Relaxed structures from a DFT study of the reaction O-H* + O-InMe2* → (O)2InMe* + CH4 (later ligand exchange; following O-H* + InMe3 → O-InMe2* + CH4; the grafted In is bonded to one O and one OH of the surface) on hydroxylated rutile SnO2(110), with 4.7 terminal OH and 4.7 bridging OH per nm²

They can include metastable forms and reference structures, such as a clean host or a free molecule. Learned potentials proposed many of the starting structures, and made any amorphous part.

A slab (CH25InO108Sn48), relaxed in r2SCAN+rVV10 with the first 90 atoms held:
183
Lattice="11.7086 0 0 4.0184 10.9974 0 0 0 30" pbc="T T F"
H 0.828 0.143 6.003
H 3.453 1.976 6.006
H 6.062 3.806 6
H 8.692 5.643 6.003
H 11.317 7.475 6.007
H 13.927 9.304 6.001
O 2.922 1.295 6.444
O 5.537 3.125 6.444
O 8.164 4.962 6.444
O 10.786 6.794 6.445
O 13.402 8.622 6.445
O 4.319 10.459 6.444
H 6.565 1.755 6.693
H 9.187 3.588 6.692
H 11.807 5.422 6.694
H 2.718 7.256 6.695
H 5.341 9.089 6.694
H 7.963 10.921 6.693
O 7.095 1.01 7.107
O 9.716 2.843 7.107
O 12.337 4.676 7.109
O 3.249 6.51 7.108
O 5.871 8.343 7.108
O 8.492 10.176 7.108
O 9.669 0.12 8.24
O 12.29 1.953 8.241
O 3.202 3.786 8.242
O 5.824 5.618 8.24
O 8.445 7.452 8.241
O 11.066 9.284 8.242
Sn 2.659 1.777 8.392
Sn 5.279 3.61 8.392
Sn 7.901 5.443 8.391
Sn 10.522 7.275 8.392
Sn 13.143 9.109 8.392
Sn 4.056 10.942 8.392
Sn 8.5 1.793 8.464
Sn 11.122 3.626 8.466
Sn 2.034 5.459 8.466
Sn 4.655 7.292 8.465
Sn 7.277 9.125 8.466
Sn 9.898 10.958 8.466
O 4.719 1.633 8.638
O 7.339 3.466 8.635
O 9.961 5.299 8.638
O 12.582 7.132 8.638
O 3.494 8.965 8.635
O 6.116 10.798 8.637
O 7.262 0.776 9.745
O 9.883 2.609 9.745
O 12.504 4.442 9.746
O 3.417 6.274 9.746
O 6.038 8.107 9.745
O 8.659 9.94 9.746
O 11.658 0.071 10.449
O 2.571 1.904 10.45
O 5.192 3.738 10.449
O 7.813 5.57 10.449
O 10.434 7.403 10.45
O 13.056 9.236 10.45
Sn 1.314 0.911 11.747
O 5.114 1.058 11.712
Sn 3.936 2.744 11.747
O 7.735 2.891 11.712
Sn 6.556 4.577 11.747
O 10.356 4.724 11.713
Sn 9.178 6.41 11.747
O 12.977 6.557 11.713
Sn 11.799 8.243 11.747
O 3.89 8.39 11.713
Sn 14.42 10.076 11.748
O 6.511 10.223 11.714
Sn 7.173 0.904 11.802
Sn 9.794 2.737 11.802
Sn 12.415 4.57 11.802
Sn 3.328 6.403 11.802
Sn 5.949 8.236 11.802
Sn 8.57 10.069 11.802
O 9.226 0.759 11.857
O 11.847 2.592 11.857
O 2.76 4.425 11.858
O 5.381 6.258 11.858
O 8.002 8.091 11.858
O 10.623 9.924 11.857
O 2.657 1.782 13.054
O 5.278 3.615 13.054
O 7.899 5.448 13.054
O 10.52 7.28 13.054
O 13.141 9.114 13.054
O 4.054 10.947 13.054
O 7.135 0.966 13.845
O 9.745 2.804 13.846
O 12.365 4.645 13.847
O 3.276 6.477 13.847
O 5.903 8.303 13.847
O 8.525 10.125 13.845
O 12.261 1.999 15.028
O 5.797 5.666 15.035
Sn 5.847 0.009 15.134
Sn 11.706 0.025 15.122
O 9.649 0.168 15.072
Sn 2.606 1.847 15.088
Sn 5.234 3.684 15.087
Sn 11.086 3.676 15.145
O 3.174 3.831 15.052
Sn 7.842 5.51 15.123
Sn 10.471 7.343 15.101
O 8.414 7.49 15.072
Sn 13.099 9.181 15.099
O 11.04 9.326 15.058
O 4.669 1.692 15.179
Sn 8.47 1.847 15.153
O 7.293 3.524 15.167
O 9.901 5.358 15.198
Sn 13.709 5.511 15.159
O 12.529 7.196 15.186
Sn 4.624 7.346 15.152
O 3.451 9.038 15.194
Sn 7.24 9.174 15.152
O 6.07 10.856 15.167
O 7.185 0.87 16.445
O 12.428 4.521 16.45
O 3.362 6.371 16.447
O 8.599 10.043 16.448
O 9.83 2.691 16.459
O 5.987 8.191 16.458
O 2.523 1.944 17.122
O 5.173 3.784 17.118
O 13.033 9.301 17.148
O 11.687 0.161 17.196
O 7.734 5.572 17.2
O 10.38 7.445 17.156
O 7.698 2.92 18.33
O 10.298 4.762 18.337
O 12.914 6.629 18.251
O 3.866 8.455 18.278
O 6.505 10.267 18.344
Sn 3.853 2.86 18.361
Sn 9.127 6.424 18.428
Sn 11.775 8.284 18.421
Sn 14.43 10.126 18.419
Sn 7.16 0.938 18.489
Sn 1.368 0.982 18.546
O 5.087 1.094 18.474
Sn 9.754 2.779 18.517
Sn 6.467 4.554 18.537
Sn 12.358 4.651 18.504
Sn 3.275 6.492 18.507
Sn 5.914 8.286 18.52
Sn 8.545 10.091 18.494
O 9.223 0.773 18.615
O 2.696 4.523 18.558
O 7.983 8.101 18.64
O 10.613 9.941 18.589
O 11.824 2.639 18.73
O 5.351 6.292 18.673
O 2.783 1.827 19.766
O 5.197 3.509 19.76
O 7.908 5.403 19.838
O 10.53 7.245 19.783
O 13.187 9.085 19.773
O 4.101 10.908 19.833
H 11.055 6.53 20.229
H 13.71 8.34 20.195
H 4.621 10.158 20.242
H 8.408 4.699 20.31
O 6.933 1.122 20.524
O 9.327 3.04 20.497
O 12.216 5.179 20.466
O 2.989 6.949 20.456
O 5.688 8.777 20.478
O 8.479 10.38 20.531
H 7.589 1.773 20.829
H 2.389 6.288 20.835
In 4.796 1.538 20.914
H 5.191 8.088 20.941
H 7.682 9.964 20.895
H 11.919 4.451 21.02
H 10.021 2.716 21.079
C 4.425 2.067 22.952
H 3.613 2.79 22.975
H 5.324 2.51 23.376
H 4.15 1.179 23.517

A slab (CH25InO108Sn48), relaxed in r2SCAN+rVV10 with the first 90 atoms held:
183
Lattice="11.7086 0 0 4.0184 10.9974 0 0 0 30" pbc="T T F"
H 0.828 0.143 6.003
H 3.453 1.976 6.006
H 6.062 3.806 6
H 8.692 5.643 6.003
H 11.317 7.475 6.007
H 13.927 9.304 6.001
O 2.922 1.295 6.444
O 5.537 3.125 6.444
O 8.164 4.962 6.444
O 10.786 6.794 6.445
O 13.402 8.622 6.445
O 4.319 10.459 6.444
H 6.565 1.755 6.693
H 9.187 3.588 6.692
H 11.807 5.422 6.694
H 2.718 7.256 6.695
H 5.341 9.089 6.694
H 7.963 10.921 6.693
O 7.095 1.01 7.107
O 9.716 2.843 7.107
O 12.337 4.676 7.109
O 3.249 6.51 7.108
O 5.871 8.343 7.108
O 8.492 10.176 7.108
O 9.669 0.12 8.24
O 12.29 1.953 8.241
O 3.202 3.786 8.242
O 5.824 5.618 8.24
O 8.445 7.452 8.241
O 11.066 9.284 8.242
Sn 2.659 1.777 8.392
Sn 5.279 3.61 8.392
Sn 7.901 5.443 8.391
Sn 10.522 7.275 8.392
Sn 13.143 9.109 8.392
Sn 4.056 10.942 8.392
Sn 8.5 1.793 8.464
Sn 11.122 3.626 8.466
Sn 2.034 5.459 8.466
Sn 4.655 7.292 8.465
Sn 7.277 9.125 8.466
Sn 9.898 10.958 8.466
O 4.719 1.633 8.638
O 7.339 3.466 8.635
O 9.961 5.299 8.638
O 12.582 7.132 8.638
O 3.494 8.965 8.635
O 6.116 10.798 8.637
O 7.262 0.776 9.745
O 9.883 2.609 9.745
O 12.504 4.442 9.746
O 3.417 6.274 9.746
O 6.038 8.107 9.745
O 8.659 9.94 9.746
O 11.658 0.071 10.449
O 2.571 1.904 10.45
O 5.192 3.738 10.449
O 7.813 5.57 10.449
O 10.434 7.403 10.45
O 13.056 9.236 10.45
Sn 1.314 0.911 11.747
O 5.114 1.058 11.712
Sn 3.936 2.744 11.747
O 7.735 2.891 11.712
Sn 6.556 4.577 11.747
O 10.356 4.724 11.713
Sn 9.178 6.41 11.747
O 12.977 6.557 11.713
Sn 11.799 8.243 11.747
O 3.89 8.39 11.713
Sn 14.42 10.076 11.748
O 6.511 10.223 11.714
Sn 7.173 0.904 11.802
Sn 9.794 2.737 11.802
Sn 12.415 4.57 11.802
Sn 3.328 6.403 11.802
Sn 5.949 8.236 11.802
Sn 8.57 10.069 11.802
O 9.226 0.759 11.857
O 11.847 2.592 11.857
O 2.76 4.425 11.858
O 5.381 6.258 11.858
O 8.002 8.091 11.858
O 10.623 9.924 11.857
O 2.657 1.782 13.054
O 5.278 3.615 13.054
O 7.899 5.448 13.054
O 10.52 7.28 13.054
O 13.141 9.114 13.054
O 4.054 10.947 13.054
O 7.126 0.971 13.848
O 9.741 2.811 13.845
O 12.364 4.646 13.846
O 3.281 6.471 13.847
O 5.905 8.293 13.845
O 8.533 10.13 13.847
O 9.638 0.165 15.031
O 3.174 3.834 15.029
Sn 11.694 0.015 15.085
Sn 2.615 1.852 15.089
O 12.266 1.998 15.051
Sn 5.22 3.676 15.123
Sn 11.09 3.679 15.15
Sn 7.848 5.512 15.101
O 5.791 5.657 15.072
Sn 10.478 7.349 15.099
O 8.421 7.494 15.06
Sn 7.245 9.175 15.137
Sn 13.102 9.188 15.121
O 11.045 9.331 15.071
Sn 5.85 0.014 15.155
O 4.671 1.689 15.164
Sn 8.462 1.843 15.154
O 7.28 3.527 15.196
O 9.907 5.364 15.193
Sn 13.711 5.513 15.152
O 12.537 7.203 15.191
Sn 4.619 7.341 15.152
O 3.448 9.024 15.168
O 6.068 10.858 15.182
O 9.826 2.686 16.438
O 12.445 4.542 16.449
O 5.981 8.205 16.446
O 7.198 0.859 16.467
O 3.362 6.358 16.459
O 8.587 10.033 16.451
O 11.614 0.109 17.116
O 2.56 1.96 17.123
O 5.101 3.732 17.194
O 7.75 5.627 17.158
O 10.414 7.473 17.154
O 13.076 9.314 17.191
Sn 1.236 1.025 18.348
O 7.704 2.959 18.261
O 10.287 4.793 18.276
O 12.946 6.627 18.292
O 3.882 8.436 18.335
O 5.071 1.079 18.363
Sn 6.497 4.583 18.419
Sn 9.152 6.45 18.411
Sn 11.802 8.305 18.429
O 6.475 10.258 18.446
Sn 7.136 0.966 18.535
Sn 9.74 2.806 18.487
Sn 12.361 4.663 18.509
Sn 3.291 6.455 18.519
Sn 5.924 8.257 18.491
Sn 8.546 10.114 18.497
Sn 14.469 10.144 18.532
Sn 3.847 2.72 18.562
O 11.791 2.692 18.571
O 5.36 6.266 18.633
O 7.994 8.107 18.605
O 9.209 0.794 18.66
O 2.725 4.459 18.689
O 10.612 9.952 18.667
O 0.149 0.007 19.76
O 2.57 1.649 19.765
O 5.308 3.549 19.829
O 7.894 5.427 19.787
O 10.547 7.264 19.786
O 13.193 9.075 19.829
H 5.845 2.795 20.232
H 11.077 6.52 20.201
H 13.714 8.327 20.239
H 8.372 4.752 20.308
O 6.865 1.457 20.474
O 9.528 3.14 20.483
O 12.069 5.13 20.462
O 3.084 6.953 20.478
O 5.819 8.535 20.531
O 8.247 10.27 20.534
H 7.69 1.854 20.789
H 11.468 4.476 20.846
H 5.016 8.104 20.866
In 6.12 10.702 20.926
H 9.981 2.466 21.002
H 2.606 6.261 20.955
H 8.666 9.556 21.027
C 1.719 0.194 22.972
H 1.698 1.278 23.067
H 4.776 10.775 23.266
H 6.525 10.784 23.603

A slab (CH25InO108Sn48), relaxed in r2SCAN+rVV10 with the first 90 atoms held:
183
Lattice="11.7086 0 0 4.0184 10.9974 0 0 0 30" pbc="T T F"
H 0.828 0.143 6.003
H 3.453 1.976 6.006
H 6.062 3.806 6
H 8.692 5.643 6.003
H 11.317 7.475 6.007
H 13.927 9.304 6.001
O 2.922 1.295 6.444
O 5.537 3.125 6.444
O 8.164 4.962 6.444
O 10.786 6.794 6.445
O 13.402 8.622 6.445
O 4.319 10.459 6.444
H 6.565 1.755 6.693
H 9.187 3.588 6.692
H 11.807 5.422 6.694
H 2.718 7.256 6.695
H 5.341 9.089 6.694
H 7.963 10.921 6.693
O 7.095 1.01 7.107
O 9.716 2.843 7.107
O 12.337 4.676 7.109
O 3.249 6.51 7.108
O 5.871 8.343 7.108
O 8.492 10.176 7.108
O 9.669 0.12 8.24
O 12.29 1.953 8.241
O 3.202 3.786 8.242
O 5.824 5.618 8.24
O 8.445 7.452 8.241
O 11.066 9.284 8.242
Sn 2.659 1.777 8.392
Sn 5.279 3.61 8.392
Sn 7.901 5.443 8.391
Sn 10.522 7.275 8.392
Sn 13.143 9.109 8.392
Sn 4.056 10.942 8.392
Sn 8.5 1.793 8.464
Sn 11.122 3.626 8.466
Sn 2.034 5.459 8.466
Sn 4.655 7.292 8.465
Sn 7.277 9.125 8.466
Sn 9.898 10.958 8.466
O 4.719 1.633 8.638
O 7.339 3.466 8.635
O 9.961 5.299 8.638
O 12.582 7.132 8.638
O 3.494 8.965 8.635
O 6.116 10.798 8.637
O 7.262 0.776 9.745
O 9.883 2.609 9.745
O 12.504 4.442 9.746
O 3.417 6.274 9.746
O 6.038 8.107 9.745
O 8.659 9.94 9.746
O 11.658 0.071 10.449
O 2.571 1.904 10.45
O 5.192 3.738 10.449
O 7.813 5.57 10.449
O 10.434 7.403 10.45
O 13.056 9.236 10.45
Sn 1.314 0.911 11.747
O 5.114 1.058 11.712
Sn 3.936 2.744 11.747
O 7.735 2.891 11.712
Sn 6.556 4.577 11.747
O 10.356 4.724 11.713
Sn 9.178 6.41 11.747
O 12.977 6.557 11.713
Sn 11.799 8.243 11.747
O 3.89 8.39 11.713
Sn 14.42 10.076 11.748
O 6.511 10.223 11.714
Sn 7.173 0.904 11.802
Sn 9.794 2.737 11.802
Sn 12.415 4.57 11.802
Sn 3.328 6.403 11.802
Sn 5.949 8.236 11.802
Sn 8.57 10.069 11.802
O 9.226 0.759 11.857
O 11.847 2.592 11.857
O 2.76 4.425 11.858
O 5.381 6.258 11.858
O 8.002 8.091 11.858
O 10.623 9.924 11.857
O 2.657 1.782 13.054
O 5.278 3.615 13.054
O 7.899 5.448 13.054
O 10.52 7.28 13.054
O 13.141 9.114 13.054
O 4.054 10.947 13.054
O 7.127 0.973 13.847
O 9.743 2.812 13.847
O 12.363 4.644 13.847
O 3.28 6.471 13.847
O 5.903 8.294 13.845
O 8.531 10.131 13.845
O 9.639 0.166 15.031
O 3.175 3.834 15.029
Sn 5.85 0.014 15.148
Sn 11.694 0.015 15.086
Sn 2.613 1.853 15.088
O 12.264 1.998 15.053
Sn 5.22 3.677 15.124
Sn 7.848 5.511 15.099
O 5.791 5.657 15.069
Sn 10.478 7.349 15.1
O 8.42 7.495 15.056
Sn 7.244 9.174 15.134
Sn 13.102 9.188 15.122
O 11.045 9.331 15.067
O 4.671 1.69 15.167
Sn 8.465 1.844 15.154
O 7.279 3.526 15.194
Sn 11.088 3.68 15.157
O 9.908 5.366 15.19
Sn 13.711 5.512 15.153
O 12.537 7.203 15.195
Sn 4.618 7.34 15.152
O 3.448 9.023 15.169
O 6.068 10.858 15.182
O 9.817 2.691 16.445
O 5.981 8.205 16.446
O 8.591 10.03 16.446
O 7.2 0.85 16.46
O 12.452 4.538 16.45
O 3.363 6.358 16.46
O 11.614 0.108 17.117
O 2.556 1.963 17.122
O 5.104 3.739 17.197
O 7.752 5.623 17.15
O 10.407 7.48 17.155
O 13.074 9.319 17.195
Sn 1.232 1.031 18.348
O 7.677 2.937 18.271
O 10.297 4.799 18.254
O 12.947 6.624 18.291
O 3.881 8.437 18.34
O 5.068 1.077 18.36
Sn 6.503 4.59 18.424
Sn 9.151 6.446 18.414
Sn 11.803 8.3 18.43
O 6.479 10.261 18.443
Sn 7.143 0.96 18.521
Sn 9.733 2.818 18.503
Sn 12.361 4.66 18.512
Sn 3.291 6.455 18.521
Sn 5.921 8.262 18.49
Sn 8.546 10.113 18.487
Sn 14.469 10.149 18.538
Sn 3.85 2.723 18.552
O 11.783 2.692 18.575
O 5.361 6.271 18.637
O 7.994 8.109 18.613
O 9.213 0.803 18.663
O 2.727 4.458 18.688
O 10.614 9.951 18.677
O 2.58 1.648 19.762
O 5.304 3.558 19.832
O 7.915 5.404 19.776
O 10.549 7.261 19.787
O 13.192 9.075 19.831
O 4.184 10.991 19.757
H 5.844 2.827 20.247
H 8.446 4.668 20.2
H 11.071 6.513 20.207
H 13.714 8.329 20.242
O 6.93 1.449 20.479
O 9.491 3.298 20.457
O 12.068 5.123 20.462
O 3.078 6.948 20.48
O 5.846 8.545 20.533
O 8.297 10.249 20.551
H 8.958 2.614 20.888
H 11.506 4.447 20.87
H 2.589 6.259 20.949
H 5.052 8.111 20.885
H 8.526 9.395 20.942
In 6.126 10.72 20.921
H 6.451 0.755 20.95
C 1.809 0.2 22.983
H 0.824 0.648 23.094
H 2.573 0.909 23.293
H 5.893 10.293 23.585

A slab (CH25InO108Sn48), relaxed in r2SCAN+rVV10 with the first 90 atoms held:
183
Lattice="11.7086 0 0 4.0184 10.9974 0 0 0 30" pbc="T T F"
H 0.828 0.143 6.003
H 3.453 1.976 6.006
H 6.062 3.806 6
H 8.692 5.643 6.003
H 11.317 7.475 6.007
H 13.927 9.304 6.001
O 2.922 1.295 6.444
O 5.537 3.125 6.444
O 8.164 4.962 6.444
O 10.786 6.794 6.445
O 13.402 8.622 6.445
O 4.319 10.459 6.444
H 6.565 1.755 6.693
H 9.187 3.588 6.692
H 11.807 5.422 6.694
H 2.718 7.256 6.695
H 5.341 9.089 6.694
H 7.963 10.921 6.693
O 7.095 1.01 7.107
O 9.716 2.843 7.107
O 12.337 4.676 7.109
O 3.249 6.51 7.108
O 5.871 8.343 7.108
O 8.492 10.176 7.108
O 9.669 0.12 8.24
O 12.29 1.953 8.241
O 3.202 3.786 8.242
O 5.824 5.618 8.24
O 8.445 7.452 8.241
O 11.066 9.284 8.242
Sn 2.659 1.777 8.392
Sn 5.279 3.61 8.392
Sn 7.901 5.443 8.391
Sn 10.522 7.275 8.392
Sn 13.143 9.109 8.392
Sn 4.056 10.942 8.392
Sn 8.5 1.793 8.464
Sn 11.122 3.626 8.466
Sn 2.034 5.459 8.466
Sn 4.655 7.292 8.465
Sn 7.277 9.125 8.466
Sn 9.898 10.958 8.466
O 4.719 1.633 8.638
O 7.339 3.466 8.635
O 9.961 5.299 8.638
O 12.582 7.132 8.638
O 3.494 8.965 8.635
O 6.116 10.798 8.637
O 7.262 0.776 9.745
O 9.883 2.609 9.745
O 12.504 4.442 9.746
O 3.417 6.274 9.746
O 6.038 8.107 9.745
O 8.659 9.94 9.746
O 11.658 0.071 10.449
O 2.571 1.904 10.45
O 5.192 3.738 10.449
O 7.813 5.57 10.449
O 10.434 7.403 10.45
O 13.056 9.236 10.45
Sn 1.314 0.911 11.747
O 5.114 1.058 11.712
Sn 3.936 2.744 11.747
O 7.735 2.891 11.712
Sn 6.556 4.577 11.747
O 10.356 4.724 11.713
Sn 9.178 6.41 11.747
O 12.977 6.557 11.713
Sn 11.799 8.243 11.747
O 3.89 8.39 11.713
Sn 14.42 10.076 11.748
O 6.511 10.223 11.714
Sn 7.173 0.904 11.802
Sn 9.794 2.737 11.802
Sn 12.415 4.57 11.802
Sn 3.328 6.403 11.802
Sn 5.949 8.236 11.802
Sn 8.57 10.069 11.802
O 9.226 0.759 11.857
O 11.847 2.592 11.857
O 2.76 4.425 11.858
O 5.381 6.258 11.858
O 8.002 8.091 11.858
O 10.623 9.924 11.857
O 2.657 1.782 13.054
O 5.278 3.615 13.054
O 7.899 5.448 13.054
O 10.52 7.28 13.054
O 13.141 9.114 13.054
O 4.054 10.947 13.054
O 7.134 0.967 13.844
O 9.748 2.805 13.847
O 12.364 4.644 13.847
O 3.276 6.478 13.847
O 5.901 8.304 13.847
O 8.524 10.127 13.845
O 12.26 1.999 15.031
O 5.796 5.667 15.029
Sn 5.847 0.01 15.134
Sn 11.705 0.024 15.123
O 9.648 0.167 15.067
Sn 2.606 1.847 15.086
Sn 8.471 1.847 15.148
Sn 5.234 3.686 15.088
O 3.177 3.831 15.053
Sn 7.841 5.509 15.124
Sn 10.47 7.344 15.099
O 8.412 7.49 15.069
Sn 13.099 9.182 15.101
O 11.041 9.328 15.057
O 4.671 1.694 15.182
O 7.292 3.522 15.168
Sn 11.086 3.677 15.153
O 9.9 5.359 15.195
Sn 13.71 5.513 15.157
O 12.53 7.199 15.19
Sn 4.623 7.346 15.153
O 3.449 9.036 15.195
Sn 7.239 9.173 15.152
O 6.069 10.856 15.169
O 7.193 0.865 16.446
O 12.438 4.524 16.445
O 8.602 10.039 16.446
O 9.822 2.683 16.46
O 3.364 6.371 16.45
O 5.984 8.191 16.46
O 2.527 1.941 17.117
O 5.177 3.796 17.122
O 10.373 7.457 17.15
O 11.676 0.154 17.195
O 7.725 5.572 17.197
O 13.029 9.314 17.155
Sn 3.852 2.865 18.348
O 10.298 4.771 18.271
O 12.918 6.632 18.252
O 3.86 8.457 18.292
O 6.502 10.27 18.341
O 5.082 1.096 18.446
O 7.689 2.909 18.361
Sn 9.124 6.423 18.424
Sn 11.772 8.279 18.414
Sn 14.424 10.133 18.43
Sn 7.148 0.949 18.487
Sn 1.363 0.984 18.538
Sn 9.764 2.793 18.521
Sn 12.354 4.651 18.503
Sn 3.274 6.493 18.512
Sn 5.912 8.288 18.522
Sn 8.543 10.094 18.491
O 2.696 4.525 18.574
Sn 6.471 4.556 18.552
O 7.982 8.104 18.637
O 10.615 9.942 18.613
O 9.216 0.787 18.678
O 11.834 2.636 18.663
O 5.348 6.292 18.69
O 2.786 1.827 19.757
O 5.201 3.482 19.762
O 7.925 5.391 19.833
O 10.536 7.237 19.776
O 13.171 9.093 19.787
O 4.104 10.908 19.831
H 8.465 4.661 20.247
H 11.067 6.5 20.199
H 13.693 8.343 20.206
H 4.626 10.162 20.242
O 9.552 3.282 20.48
O 12.114 5.135 20.456
O 2.975 6.954 20.462
O 5.701 8.782 20.481
O 8.468 10.377 20.533
O 6.899 1.084 20.552
H 7.126 0.229 20.941
In 4.729 1.555 20.919
H 11.586 4.45 20.892
H 2.407 6.28 20.864
H 7.675 9.943 20.887
H 9.073 2.589 20.95
H 5.215 8.092 20.952
C 4.411 2.043 22.976
H 4.081 3.078 23.029
H 3.646 1.39 23.391
H 5.34 1.924 23.529
